Relaxed crystal structures

Ca6AlCr3Si6O24 (C2/c), relaxed in r2SCAN+U:
{"group": "C2/c", "cell": {"a": 16.889, "b": 11.967, "c": 11.966, "beta": 134.87}, "sites": [["Ca", "4e", 0, 0.1235, 0.25], ["Ca", "4e", 0, 0.624, 0.25], ["Ca", "8f", 0.1237, 0.25, 0.624], ["Ca", "8f", 0.2498, 0.0006, 0.1261], ["Al", "4c", 0.25, 0.25, 0], ["Cr", "4a", 0, 0, 0], ["Cr", "4b", 0, 0.5, 0], ["Cr", "4d", 0.25, 0.25, 0.5], ["Si", "4e", 0, 0.3742, 0.25], ["Si", "4e", 0, 0.8719, 0.25], ["Si", "8f", 0.127, 0.2498, 0.1248], ["Si", "8f", 0.2504, 0.4974, 0.1234], ["O", "8f", 0.0401, 0.3454, 0.991], ["O", "8f", 0.0412, 0.1543, 0.0881], ["O", "8f", 0.0472, 0.0414, 0.8928], ["O", "8f", 0.0489, 0.4603, 0.2033], ["O", "8f", 0.0952, 0.2884, 0.3936], ["O", "8f", 0.0987, 0.2134, 0.8043], ["O", "8f", 0.1542, 0.0492, 0.6943], ["O", "8f", 0.1547, 0.4533, 0.6135], ["O", "8f", 0.2023, 0.0942, 0.4147], ["O", "8f", 0.2052, 0.4001, 0.9924], ["O", "8f", 0.2116, 0.2972, 0.3062], ["O", "8f", 0.2135, 0.2046, 0.1139]]}

Cr6O11 (P-1), relaxed in r2SCAN+U:
{"group": "P-1", "cell": {"a": 5.344, "b": 6.94, "c": 9.399, "alpha": 89.67, "beta": 81.16, "gamma": 72.28}, "sites": [["Cr", "2i", 0.1719, 0.3081, 0.0612], ["Cr", "2i", 0.1807, 0.8086, 0.0595], ["Cr", "2i", 0.229, 0.3598, 0.4138], ["Cr", "2i", 0.2316, 0.8604, 0.4126], ["Cr", "2i", 0.3088, 0.4309, 0.759], ["Cr", "2i", 0.3136, 0.9237, 0.7609], ["O", "2i", 0.0134, 0.0925, 0.1118], ["O", "2i", 0.054, 0.4241, 0.2489], ["O", "2i", 0.0998, 0.6397, 0.4736], ["O", "2i", 0.1239, 0.9836, 0.6042], ["O", "2i", 0.1802, 0.2073, 0.8529], ["O", "2i", 0.2152, 0.5449, 0.9644], ["O", "2i", 0.3418, 0.7377, 0.2206], ["O", "2i", 0.3599, 0.0794, 0.3512], ["O", "2i", 0.4084, 0.3006, 0.5754], ["O", "2i", 0.4393, 0.6432, 0.6988], ["O", "2i", 0.4744, 0.8346, 0.9311]]}

CaCrSi4O10 (P4/ncc), relaxed in r2SCAN+U:
{"group": "P4/ncc", "origin": 2, "cell": {"a": 7.389, "c": 15.155}, "sites": [["Ca", "4b", 0.75, 0.25, 0], ["Cr", "4c", 0.25, 0.25, 0.0795], ["Si", "16g", 0.0022, 0.0781, 0.3526], ["O", "8f", 0.5428, 0.4572, 0.25], ["O", "16g", 0.0004, 0.1457, 0.0815], ["O", "16g", 0.0004, 0.2043, 0.8729]]}
